Relaxed structures from a DFT study of Ga on Si's site at the single Shockley stacking fault (4,2) on (0001) in SiC (P63mc)

They can include metastable forms and reference structures, such as a clean host or a free molecule. Learned potentials proposed many of the starting structures, and made any amorphous part.

A guest at one site (C144GaSi143, charge -1), relaxed in r2SCAN:
288
Lattice="9.2357 -5.3322 0 0 10.6644 0 -1.5393 -0.8887 30.214" pbc="T T T"
Si 4.618 -2.666 0.001
Si 7.696 -2.666 0.001
Si 0 0 0.001
Si 3.078 0 0.001
Si 6.157 0 0.001
Si 1.539 2.666 0.001
Si 4.618 2.666 0.001
Si 7.696 2.666 0.001
Si 0 5.332 0.001
Si 3.078 5.332 0.001
Si 6.157 5.332 0.001
Si 1.539 7.998 0.001
C 4.618 -2.666 1.894
C 7.696 -2.666 1.894
C 0 0 1.894
C 3.078 0 1.894
C 6.157 0 1.894
C 1.539 2.666 1.894
C 4.618 2.666 1.893
C 7.696 2.666 1.894
C 0 5.332 1.893
C 3.078 5.332 1.894
C 6.157 5.332 1.894
C 1.539 7.998 1.894
Si 6.157 -3.555 2.521
Si 1.539 -0.889 2.521
Si 4.618 -0.889 2.52
Si 7.696 -0.889 2.52
Si 0 1.777 2.521
Si 3.078 1.777 2.521
Si 6.157 1.777 2.521
Si 1.539 4.443 2.52
Si 4.618 4.443 2.52
Si 7.696 4.443 2.521
Si 0 7.11 2.521
Si 3.078 7.11 2.521
C 6.157 -3.555 4.405
C 1.539 -0.889 4.405
C 4.618 -0.889 4.405
C 7.696 -0.889 4.405
C 0 1.777 4.405
C 3.078 1.777 4.405
C 6.157 1.777 4.405
C 1.539 4.444 4.405
C 4.618 4.443 4.405
C 7.696 4.443 4.405
C 0 7.11 4.405
C 3.079 7.11 4.405
Si 7.696 -4.444 5.037
Si 3.078 -1.778 5.036
Si 6.157 -1.777 5.036
Si 1.539 0.889 5.037
Si 4.618 0.888 5.036
Si 7.696 0.889 5.036
Si 0 3.555 5.036
Si 3.078 3.555 5.036
Si 6.157 3.555 5.036
Si 1.539 6.221 5.036
Si 4.618 6.22 5.036
Si 0 8.887 5.037
C 7.696 -4.444 6.919
C 3.079 -1.778 6.919
C 6.158 -1.777 6.918
C 1.539 0.888 6.919
C 4.617 0.888 6.918
C 7.695 0.889 6.918
C 0 3.555 6.919
C 3.077 3.555 6.918
C 6.156 3.554 6.919
C 1.54 6.221 6.918
C 4.618 6.22 6.918
C 0 8.887 6.919
Si 4.619 -2.667 7.555
Si 7.696 -2.666 7.557
Si 0 0 7.558
Si 3.078 0 7.557
Si 6.157 0 7.557
Si 1.539 2.666 7.557
Si 4.616 2.665 7.555
Si 7.696 2.666 7.557
Si 0 5.334 7.555
Si 3.078 5.332 7.557
Si 6.157 5.332 7.557
Si 1.539 7.999 7.557
C 4.622 -2.669 9.44
C 7.697 -2.666 9.443
C 0 0 9.445
C 3.078 -0.001 9.443
C 6.157 0 9.445
C 1.538 2.666 9.443
C 4.613 2.664 9.44
C 7.696 2.667 9.443
C 0 5.337 9.44
C 3.078 5.332 9.445
C 6.157 5.331 9.443
C 1.539 7.999 9.443
Si 7.697 -4.444 10.081
Si 3.083 -1.781 10.072
Si 6.159 -1.779 10.076
Si 1.538 0.888 10.081
Si 4.615 0.887 10.076
Si 7.696 0.891 10.076
Si 0 3.561 10.071
Si 3.076 3.553 10.076
Si 6.152 3.552 10.071
Si 1.539 6.223 10.076
Si 4.62 6.219 10.076
Si 0 8.888 10.081
C 3.089 -1.784 11.943
C 6.146 3.548 11.943
C 0 3.567 11.943
C 7.698 -4.445 11.96
C 6.161 -1.779 11.958
C 1.537 0.887 11.96
C 4.615 0.886 11.958
C 7.695 0.892 11.958
C 3.074 3.554 11.958
C 1.54 6.225 11.958
C 4.62 6.218 11.958
C 0 8.889 11.96
Si 6.162 -3.558 12.593
Si 1.552 -0.897 12.596
Si 4.62 -0.893 12.59
Si 7.699 -0.885 12.59
Si 0 1.793 12.596
Si 3.073 1.774 12.593
Si 6.152 1.777 12.59
Si 1.537 4.448 12.59
Si 4.615 4.439 12.59
Si 7.683 4.436 12.596
Si 0 7.115 12.593
Si 3.083 7.109 12.59
C 1.628 -0.94 14.44
C 0 1.88 14.44
C 7.607 4.392 14.44
C 6.162 -3.558 14.477
C 4.635 -0.894 14.477
C 7.692 -0.872 14.477
C 3.073 1.774 14.477
C 6.144 1.765 14.477
C 4.601 4.439 14.477
C 1.544 4.46 14.477
C 0 7.115 14.477
C 3.091 7.097 14.477
Si 4.624 -2.67 15.099
Si 7.707 -2.656 15.093
Ga 0 0 15.102
Si 3.082 -0.015 15.093
Si 6.157 0 15.099
Si 1.528 2.676 15.093
Si 4.611 2.662 15.099
Si 7.682 2.67 15.093
Si 0 5.34 15.099
Si 3.078 5.332 15.099
Si 6.153 5.317 15.093
Si 1.554 8.002 15.093
C 4.618 -2.667 16.993
C 7.697 -2.667 16.992
C 3.077 0 16.993
C 6.157 0 16.993
C 1.539 2.665 16.993
C 4.617 2.665 16.993
C 7.697 2.667 16.993
C 0 5.333 16.993
C 3.079 5.332 16.993
C 6.158 5.332 16.993
C 1.539 7.999 16.993
C 0 0 17.105
Si 7.705 -4.448 17.633
Si 3.076 -1.776 17.618
Si 6.16 -1.78 17.617
Si 1.531 0.884 17.633
Si 4.615 0.886 17.617
Si 7.696 0.892 17.617
Si 0 3.552 17.618
Si 3.075 3.553 17.617
Si 6.16 3.556 17.618
Si 1.539 6.224 17.617
Si 4.621 6.219 17.617
Si 0 8.896 17.633
C 7.686 -4.438 19.536
C 3.077 -1.777 19.521
C 6.156 -1.777 19.52
C 1.549 0.894 19.536
C 4.619 0.889 19.52
C 7.696 0.887 19.52
C 0 3.553 19.521
C 3.08 3.555 19.52
C 6.158 3.555 19.521
C 1.54 6.219 19.52
C 4.617 6.221 19.52
C 0 8.875 19.536
Si 4.617 -2.666 20.137
Si 7.694 -2.666 20.143
Si 0 0 20.134
Si 3.08 0.001 20.143
Si 6.157 0 20.137
Si 1.542 2.666 20.143
Si 4.619 2.666 20.137
Si 7.697 2.664 20.143
Si 0 5.331 20.137
Si 3.079 5.332 20.137
Si 6.156 5.334 20.143
Si 1.539 7.996 20.143
C 4.619 -2.667 22.033
C 7.696 -2.664 22.037
C 0 0 22.034
C 3.081 -0.002 22.037
C 6.157 0 22.033
C 1.539 2.668 22.037
C 4.617 2.665 22.033
C 7.694 2.664 22.037
C 0 5.333 22.033
C 3.079 5.332 22.033
C 6.155 5.331 22.037
C 1.542 7.997 22.037
Si 6.158 -3.555 22.66
Si 1.539 -0.889 22.66
Si 4.619 -0.89 22.661
Si 7.697 -0.888 22.661
Si 0 1.777 22.66
Si 3.078 1.777 22.66
Si 6.156 1.777 22.661
Si 1.539 4.444 22.661
Si 4.617 4.442 22.661
Si 7.697 4.443 22.66
Si 0 7.11 22.66
Si 3.08 7.109 22.661
C 6.157 -3.555 24.559
C 1.54 -0.889 24.559
C 4.619 -0.89 24.559
C 7.697 -0.888 24.559
C 0 1.777 24.559
C 3.079 1.777 24.559
C 6.156 1.777 24.559
C 1.539 4.444 24.559
C 4.617 4.443 24.559
C 7.696 4.443 24.559
C 0 7.109 24.559
C 3.08 7.109 24.559
Si 4.618 -2.667 25.18
Si 7.697 -2.666 25.179
Si 0 0 25.179
Si 3.079 -0.001 25.179
Si 6.157 0 25.18
Si 1.539 2.666 25.179
Si 4.617 2.666 25.18
Si 7.696 2.666 25.179
Si 0 5.333 25.18
Si 3.079 5.332 25.18
Si 6.157 5.332 25.179
Si 1.54 7.998 25.179
C 4.618 -2.666 27.071
C 7.696 -2.666 27.07
C 0 0 27.07
C 3.079 0 27.07
C 6.157 0 27.071
C 1.539 2.666 27.07
C 4.618 2.666 27.071
C 7.696 2.666 27.07
C 0 5.332 27.071
C 3.079 5.332 27.071
C 6.157 5.332 27.07
C 1.539 7.998 27.07
Si 7.696 -4.444 27.695
Si 3.079 -1.778 27.695
Si 6.157 -1.778 27.695
Si 1.539 0.889 27.695
Si 4.618 0.888 27.695
Si 7.696 0.889 27.695
Si 0 3.555 27.695
Si 3.078 3.555 27.695
Si 6.157 3.555 27.695
Si 1.539 6.221 27.695
Si 4.618 6.221 27.695
Si 0 8.887 27.695
C 7.696 -4.444 29.584
C 3.078 -1.778 29.584
C 6.157 -1.778 29.584
C 1.539 0.889 29.584
C 4.618 0.889 29.584
C 7.696 0.889 29.584
C 0 3.555 29.584
C 3.078 3.555 29.584
C 6.157 3.555 29.584
C 1.539 6.221 29.584
C 4.618 6.221 29.584
C 0 8.887 29.584

A guest at one site (C144GaSi143, charge -1), relaxed in r2SCAN:
288
Lattice="9.2357 -5.3322 0 0 10.6644 0 -1.5393 -0.8887 30.214" pbc="T T T"
Si 4.618 -2.667 0.001
Si 7.697 -2.667 0.001
Si 0.001 -0.001 0.001
Si 3.079 -0.001 0
Si 6.158 -0.001 0.001
Si 1.54 2.665 0
Si 4.618 2.665 0
Si 7.697 2.665 0.001
Si 0 5.332 0.001
Si 3.079 5.331 0.001
Si 6.158 5.331 0.001
Si 1.54 7.998 0.001
C 4.618 -2.667 1.895
C 7.697 -2.667 1.895
C 0.001 -0.001 1.895
C 3.079 -0.001 1.895
C 6.158 -0.001 1.895
C 1.54 2.665 1.895
C 4.618 2.665 1.895
C 7.697 2.665 1.895
C 0 5.332 1.895
C 3.079 5.332 1.895
C 6.158 5.332 1.895
C 1.54 7.998 1.895
Si 6.158 -3.555 2.52
Si 1.54 -0.889 2.52
Si 4.618 -0.889 2.52
Si 7.697 -0.889 2.52
Si 0.001 1.777 2.52
Si 3.079 1.777 2.52
Si 6.158 1.777 2.52
Si 1.54 4.443 2.52
Si 4.618 4.443 2.52
Si 7.697 4.443 2.52
Si 0.001 7.109 2.52
Si 3.079 7.109 2.52
C 6.158 -3.555 4.407
C 1.54 -0.889 4.407
C 4.618 -0.889 4.407
C 7.697 -0.889 4.407
C 0 1.777 4.407
C 3.079 1.777 4.407
C 6.158 1.777 4.407
C 1.54 4.443 4.407
C 4.618 4.443 4.407
C 7.697 4.443 4.407
C 0 7.109 4.407
C 3.079 7.109 4.407
Si 7.697 -4.444 5.036
Si 3.079 -1.778 5.036
Si 6.158 -1.778 5.036
Si 1.54 0.888 5.036
Si 4.618 0.888 5.036
Si 7.697 0.888 5.036
Si 0.001 3.554 5.036
Si 3.079 3.554 5.036
Si 6.158 3.554 5.036
Si 1.54 6.22 5.036
Si 4.618 6.22 5.036
Si 0 8.886 5.036
C 7.697 -4.444 6.92
C 3.079 -1.778 6.92
C 6.158 -1.778 6.92
C 1.54 0.888 6.92
C 4.618 0.888 6.92
C 7.697 0.888 6.92
C 0.001 3.554 6.92
C 3.079 3.554 6.92
C 6.158 3.554 6.92
C 1.54 6.22 6.92
C 4.618 6.22 6.92
C 0 8.886 6.92
Si 4.618 -2.667 7.556
Si 7.697 -2.667 7.555
Si 0.001 -0.001 7.556
Si 3.079 -0.001 7.556
Si 6.158 -0.001 7.556
Si 1.54 2.665 7.556
Si 4.618 2.665 7.555
Si 7.697 2.665 7.556
Si 0 5.332 7.556
Si 3.079 5.332 7.556
Si 6.158 5.332 7.556
Si 1.54 7.998 7.555
C 4.619 -2.667 9.445
C 7.698 -2.667 9.443
C 0.001 -0.001 9.445
C 3.079 -0.001 9.445
C 6.158 -0.001 9.445
C 1.54 2.665 9.445
C 4.617 2.665 9.443
C 7.697 2.665 9.445
C 0.001 5.332 9.445
C 3.079 5.332 9.445
C 6.157 5.331 9.445
C 1.54 7.999 9.443
Si 7.697 -4.444 10.076
Si 3.079 -1.778 10.076
Si 6.16 -1.779 10.074
Si 1.54 0.888 10.077
Si 4.618 0.888 10.076
Si 7.697 0.888 10.077
Si 0.001 3.554 10.076
Si 3.079 3.554 10.076
Si 6.156 3.553 10.074
Si 1.54 6.222 10.074
Si 4.618 6.22 10.077
Si 0.001 8.887 10.076
C 7.698 -4.445 11.956
C 3.079 -1.777 11.956
C 6.162 -1.78 11.953
C 1.54 0.888 11.958
C 4.618 0.887 11.956
C 7.697 0.888 11.959
C 0.002 3.554 11.956
C 3.078 3.554 11.956
C 6.154 3.552 11.953
C 1.54 6.225 11.953
C 4.618 6.22 11.959
C 0 8.887 11.956
Si 6.16 -3.557 12.592
Si 1.54 -0.888 12.596
Si 4.623 -0.892 12.587
Si 7.699 -0.891 12.592
Si 0.002 1.776 12.596
Si 3.078 1.776 12.596
Si 6.156 1.775 12.592
Si 1.54 4.449 12.587
Si 4.616 4.442 12.592
Si 7.692 4.44 12.587
Si 0.001 7.111 12.592
Si 3.079 7.111 12.592
C 6.161 -3.558 14.474
C 1.54 -0.887 14.475
C 4.629 -0.895 14.458
C 7.701 -0.891 14.474
C 0.002 1.776 14.475
C 3.077 1.776 14.475
C 6.155 1.774 14.474
C 4.615 4.442 14.474
C 7.687 4.437 14.458
C 1.54 4.455 14.458
C 0 7.113 14.474
C 3.08 7.113 14.474
Si 4.623 -2.667 15.105
Si 7.703 -2.67 15.109
Si -0.012 -0.008 15.111
Si 3.092 -0.008 15.111
Si 6.16 -0.005 15.105
Si 1.54 2.68 15.111
Si 4.613 2.662 15.109
Si 7.692 2.665 15.105
Si 0.003 5.336 15.105
Si 3.077 5.336 15.105
Si 6.155 5.327 15.105
Si 1.54 8.004 15.109
C 4.632 -2.679 16.991
C 7.703 -2.67 16.992
C -0.088 -0.052 16.955
C 3.168 -0.052 16.955
C 6.175 -0.006 16.991
C 4.613 2.662 16.992
C 7.684 2.653 16.991
C 1.54 2.768 16.955
C -0.004 5.349 16.991
C 3.084 5.349 16.991
C 6.14 5.326 16.991
C 1.54 8.004 16.992
Si 7.693 -4.46 17.612
Si 3.095 -1.773 17.612
Si 6.165 -1.782 17.618
Ga 1.54 0.888 17.623
Si 4.622 0.872 17.612
Si 7.697 0.888 17.618
Si 6.151 3.55 17.618
Si 0.013 3.565 17.612
Si 3.067 3.565 17.612
Si 1.54 6.228 17.618
Si 4.619 6.22 17.618
Si -0.015 8.891 17.612
C 7.698 -4.447 19.516
C 3.081 -1.776 19.516
C 6.159 -1.779 19.517
C 4.618 0.885 19.516
C 7.697 0.888 19.519
C 0.003 3.554 19.516
C 3.077 3.555 19.516
C 6.157 3.553 19.517
C 1.54 6.222 19.517
C 4.619 6.22 19.519
C -0.001 8.888 19.516
C 1.54 0.888 19.628
Si 4.617 -2.665 20.135
Si 7.701 -2.669 20.131
Si 6.155 0 20.135
Si 4.614 2.663 20.131
Si 7.699 2.668 20.135
Si 0.002 5.329 20.135
Si 3.078 5.329 20.135
Si 6.16 5.332 20.135
Si 1.54 8.003 20.131
Si 0.009 0.004 20.151
Si 3.071 0.004 20.151
Si 1.54 2.656 20.151
C 4.62 -2.667 22.032
C 7.698 -2.668 22.03
C -0.009 -0.006 22.049
C 3.089 -0.006 22.049
C 6.159 -0.002 22.032
C 1.54 2.677 22.049
C 4.617 2.665 22.03
C 7.695 2.665 22.032
C 0.001 5.333 22.032
C 3.078 5.333 22.032
C 6.157 5.33 22.032
C 1.54 7.999 22.03
Si 6.159 -3.557 22.656
Si 1.54 -0.888 22.661
Si 4.621 -0.891 22.664
Si 7.699 -0.89 22.656
Si 0.002 1.776 22.661
Si 3.078 1.776 22.661
Si 6.157 1.776 22.656
Si 1.54 4.446 22.664
Si 4.617 4.442 22.656
Si 7.694 4.441 22.664
Si 0 7.11 22.656
Si 3.08 7.11 22.656
C 6.158 -3.556 24.557
C 1.54 -0.89 24.562
C 4.622 -0.891 24.563
C 7.698 -0.889 24.557
C 0 1.777 24.562
C 3.08 1.777 24.562
C 6.157 1.776 24.557
C 1.54 4.447 24.563
C 4.617 4.443 24.557
C 7.693 4.441 24.563
C 0 7.11 24.557
C 3.08 7.11 24.557
Si 4.62 -2.668 25.179
Si 7.697 -2.667 25.178
Si 0 -0.001 25.178
Si 3.08 -0.001 25.178
Si 6.159 -0.001 25.179
Si 1.54 2.667 25.178
Si 4.618 2.665 25.178
Si 7.696 2.665 25.179
Si 0 5.333 25.179
Si 3.079 5.333 25.179
Si 6.156 5.331 25.179
Si 1.54 7.998 25.178
C 4.619 -2.668 27.072
C 7.697 -2.667 27.071
C 0 -0.001 27.072
C 3.079 -0.001 27.072
C 6.158 0 27.072
C 1.54 2.666 27.072
C 4.619 2.666 27.071
C 7.697 2.665 27.072
C 0 5.332 27.072
C 3.08 5.332 27.072
C 6.157 5.332 27.072
C 1.54 7.997 27.071
Si 7.697 -4.444 27.694
Si 3.079 -1.778 27.694
Si 6.158 -1.778 27.694
Si 1.54 0.888 27.694
Si 4.619 0.888 27.694
Si 7.697 0.888 27.695
Si 0 3.554 27.694
Si 3.079 3.554 27.694
Si 6.158 3.554 27.694
Si 1.54 6.22 27.694
Si 4.618 6.22 27.695
Si 0.001 8.886 27.694
C 7.697 -4.444 29.585
C 3.079 -1.778 29.585
C 6.158 -1.778 29.585
C 1.54 0.888 29.585
C 4.618 0.888 29.585
C 7.697 0.888 29.586
C 0 3.554 29.585
C 3.079 3.554 29.585
C 6.158 3.554 29.585
C 1.54 6.22 29.585
C 4.618 6.22 29.586
C 0.001 8.886 29.585

A guest at one site (C144GaSi143, charge -1), relaxed in r2SCAN:
288
Lattice="9.2357 -5.3322 0 0 10.6644 0 -1.5393 -0.8887 30.214" pbc="T T T"
Si 4.618 -2.666 0.001
Si 7.696 -2.667 0.001
Si 0 0 0.002
Si 3.078 0 0.002
Si 6.157 0 0.002
Si 1.539 2.666 0.002
Si 4.618 2.666 0.002
Si 7.696 2.666 0.001
Si 0 5.332 0.001
Si 3.078 5.332 0.002
Si 6.157 5.332 0.001
Si 1.539 7.998 0.001
C 4.618 -2.666 1.891
C 7.696 -2.667 1.891
C 0 0 1.892
C 3.078 0 1.892
C 6.157 0 1.892
C 1.539 2.666 1.892
C 4.618 2.666 1.892
C 7.696 2.666 1.891
C 0 5.332 1.891
C 3.078 5.332 1.892
C 6.157 5.332 1.891
C 1.539 7.998 1.891
Si 6.157 -3.555 2.519
Si 1.539 -0.889 2.521
Si 4.618 -0.889 2.521
Si 7.697 -0.889 2.521
Si 0 1.777 2.521
Si 3.078 1.777 2.522
Si 6.157 1.777 2.521
Si 1.539 4.443 2.521
Si 4.618 4.443 2.521
Si 7.696 4.443 2.521
Si 0 7.109 2.519
Si 3.078 7.11 2.521
C 6.157 -3.555 4.401
C 1.539 -0.889 4.404
C 4.618 -0.889 4.404
C 7.697 -0.889 4.403
C 0 1.777 4.404
C 3.078 1.777 4.405
C 6.157 1.777 4.404
C 1.539 4.443 4.404
C 4.618 4.443 4.404
C 7.696 4.443 4.403
C 0 7.109 4.401
C 3.078 7.11 4.403
Si 7.695 -4.444 5.035
Si 3.078 -1.777 5.037
Si 6.157 -1.779 5.035
Si 1.539 0.888 5.038
Si 4.618 0.888 5.038
Si 7.697 0.889 5.035
Si 0 3.554 5.037
Si 3.078 3.554 5.038
Si 6.157 3.554 5.037
Si 1.538 6.221 5.035
Si 4.619 6.221 5.035
Si 0 8.886 5.035
C 7.694 -4.444 6.914
C 3.078 -1.777 6.918
C 6.158 -1.78 6.914
C 1.538 0.888 6.919
C 4.619 0.888 6.919
C 7.699 0.889 6.914
C 0.001 3.554 6.918
C 3.078 3.556 6.919
C 6.156 3.554 6.918
C 1.538 6.223 6.914
C 4.619 6.223 6.914
C -0.001 8.884 6.914
Si 4.618 -2.665 7.556
Si 7.697 -2.668 7.556
Si -0.005 -0.003 7.552
Si 3.078 0.001 7.562
Si 6.162 -0.003 7.552
Si 1.54 2.665 7.562
Si 4.617 2.665 7.562
Si 7.695 2.665 7.556
Si 0.001 5.332 7.556
Si 3.079 5.337 7.552
Si 6.155 5.332 7.556
Si 1.539 7.999 7.556
C 4.62 -2.662 9.444
C 7.699 -2.67 9.444
C -0.011 -0.007 9.429
C 3.079 0.002 9.446
C 6.168 -0.007 9.429
C 1.541 2.665 9.446
C 4.616 2.665 9.446
C 7.694 2.663 9.444
C 0.004 5.332 9.444
C 3.079 5.345 9.429
C 6.153 5.331 9.444
C 1.538 8.002 9.444
Si 7.694 -4.448 10.075
Si 3.079 -1.772 10.077
Si 6.162 -1.778 10.075
Si 1.526 0.881 10.081
Si 4.631 0.881 10.081
Si 7.699 0.884 10.075
Si 0.005 3.552 10.077
Si 3.079 3.57 10.081
Si 6.152 3.552 10.077
Si 1.542 6.225 10.075
Si 4.615 6.225 10.075
Si -0.005 8.887 10.075
C 1.451 0.837 11.924
C 4.707 0.837 11.924
C 3.078 3.657 11.924
C 7.679 -4.448 11.961
C 3.079 -1.772 11.961
C 6.17 -1.79 11.961
C 7.713 0.884 11.961
C 0.005 3.552 11.961
C 6.152 3.552 11.961
C 1.535 6.238 11.961
C 4.622 6.238 11.961
C -0.012 8.875 11.961
Si 6.157 -3.555 12.584
Si 1.525 -0.885 12.577
Si 4.632 -0.885 12.577
Si 7.703 -0.893 12.584
Si -0.004 1.763 12.577
Ga 3.079 1.777 12.589
Si 6.161 1.763 12.577
Si 7.69 4.439 12.584
Si 1.55 4.454 12.577
Si 4.607 4.453 12.577
Si 0 7.11 12.584
Si 3.079 7.117 12.584
C 6.157 -3.555 14.479
C 1.54 -0.888 14.478
C 4.617 -0.888 14.478
C 7.697 -0.889 14.478
C 0.001 1.777 14.478
C 6.156 1.778 14.478
C 1.54 4.442 14.478
C 4.617 4.442 14.478
C 7.696 4.443 14.478
C 0 7.11 14.479
C 3.079 7.11 14.478
C 3.079 1.777 14.591
Si 4.617 -2.663 15.098
Si 7.7 -2.668 15.098
Si 0.002 0.001 15.097
Si 3.079 0.01 15.113
Si 6.155 0.001 15.097
Si 1.548 2.661 15.113
Si 4.609 2.661 15.113
Si 7.693 2.665 15.098
Si 0.003 5.33 15.098
Si 3.079 5.329 15.097
Si 6.154 5.33 15.098
Si 1.54 8.002 15.098
C 4.617 -2.668 16.995
C 7.695 -2.665 16.995
C 0 0 16.995
C 3.079 -0.012 17.012
C 6.157 0 16.995
C 1.529 2.672 17.012
C 4.628 2.672 17.012
C 7.697 2.667 16.995
C -0.001 5.332 16.995
C 3.078 5.331 16.995
C 6.158 5.332 16.995
C 1.54 7.997 16.995
Si 7.697 -4.443 17.619
Si 3.079 -1.781 17.627
Si 6.156 -1.777 17.619
Si 1.54 0.889 17.624
Si 4.617 0.889 17.624
Si 7.696 0.889 17.619
Si -0.003 3.556 17.627
Si 3.078 3.553 17.624
Si 6.16 3.556 17.627
Si 1.539 6.22 17.619
Si 4.618 6.22 17.619
Si 0.001 8.887 17.619
C 7.697 -4.443 19.521
C 3.078 -1.782 19.526
C 6.156 -1.778 19.521
C 1.539 0.888 19.524
C 4.618 0.888 19.524
C 7.696 0.889 19.521
C -0.004 3.557 19.526
C 3.078 3.555 19.524
C 6.161 3.557 19.526
C 1.539 6.22 19.521
C 4.618 6.22 19.521
C 0.001 8.887 19.521
Si 4.618 -2.668 20.141
Si 7.695 -2.666 20.141
Si 0 0 20.14
Si 3.078 -0.002 20.14
Si 6.157 0 20.14
Si 1.538 2.667 20.14
Si 4.619 2.667 20.14
Si 7.698 2.667 20.141
Si -0.001 5.333 20.141
Si 3.078 5.332 20.14
Si 6.158 5.333 20.141
Si 1.539 7.997 20.141
C 4.618 -2.667 22.034
C 7.695 -2.667 22.034
C -0.001 -0.001 22.033
C 3.078 -0.001 22.033
C 6.157 -0.001 22.033
C 1.539 2.666 22.033
C 4.618 2.666 22.033
C 7.697 2.666 22.034
C 0 5.333 22.034
C 3.078 5.332 22.033
C 6.157 5.333 22.034
C 1.539 7.998 22.034
Si 6.157 -3.555 22.662
Si 1.539 -0.889 22.661
Si 4.618 -0.889 22.661
Si 7.696 -0.889 22.661
Si 0 1.777 22.661
Si 3.078 1.777 22.66
Si 6.157 1.777 22.661
Si 1.539 4.443 22.661
Si 4.618 4.443 22.661
Si 7.696 4.443 22.661
Si 0 7.109 22.662
Si 3.078 7.109 22.661
C 6.157 -3.555 24.558
C 1.539 -0.889 24.557
C 4.618 -0.889 24.557
C 7.696 -0.889 24.557
C 0 1.777 24.557
C 3.078 1.777 24.557
C 6.157 1.777 24.557
C 1.539 4.443 24.557
C 4.618 4.443 24.557
C 7.696 4.443 24.557
C 0 7.109 24.558
C 3.078 7.109 24.557
Si 4.618 -2.666 25.18
Si 7.696 -2.667 25.18
Si 0 0 25.18
Si 3.078 0 25.18
Si 6.157 0 25.18
Si 1.539 2.666 25.18
Si 4.618 2.666 25.18
Si 7.696 2.666 25.18
Si 0 5.332 25.18
Si 3.078 5.332 25.18
Si 6.157 5.332 25.18
Si 1.539 7.998 25.18
C 4.618 -2.666 27.069
C 7.696 -2.666 27.069
C 0 0 27.069
C 3.078 0 27.069
C 6.157 0 27.069
C 1.539 2.666 27.069
C 4.618 2.666 27.069
C 7.696 2.666 27.069
C 0 5.332 27.069
C 3.078 5.332 27.069
C 6.157 5.332 27.069
C 1.539 7.998 27.069
Si 7.696 -4.444 27.696
Si 3.078 -1.778 27.696
Si 6.157 -1.778 27.695
Si 1.539 0.888 27.696
Si 4.618 0.888 27.695
Si 7.696 0.888 27.695
Si 0 3.554 27.696
Si 3.078 3.554 27.695
Si 6.157 3.554 27.695
Si 1.539 6.22 27.695
Si 4.618 6.221 27.695
Si 0 8.887 27.696
C 7.696 -4.444 29.582
C 3.078 -1.778 29.582
C 6.157 -1.778 29.582
C 1.539 0.888 29.582
C 4.617 0.888 29.582
C 7.696 0.888 29.582
C 0 3.554 29.582
C 3.078 3.554 29.582
C 6.157 3.554 29.582
C 1.539 6.22 29.582
C 4.618 6.221 29.582
C 0 8.887 29.582
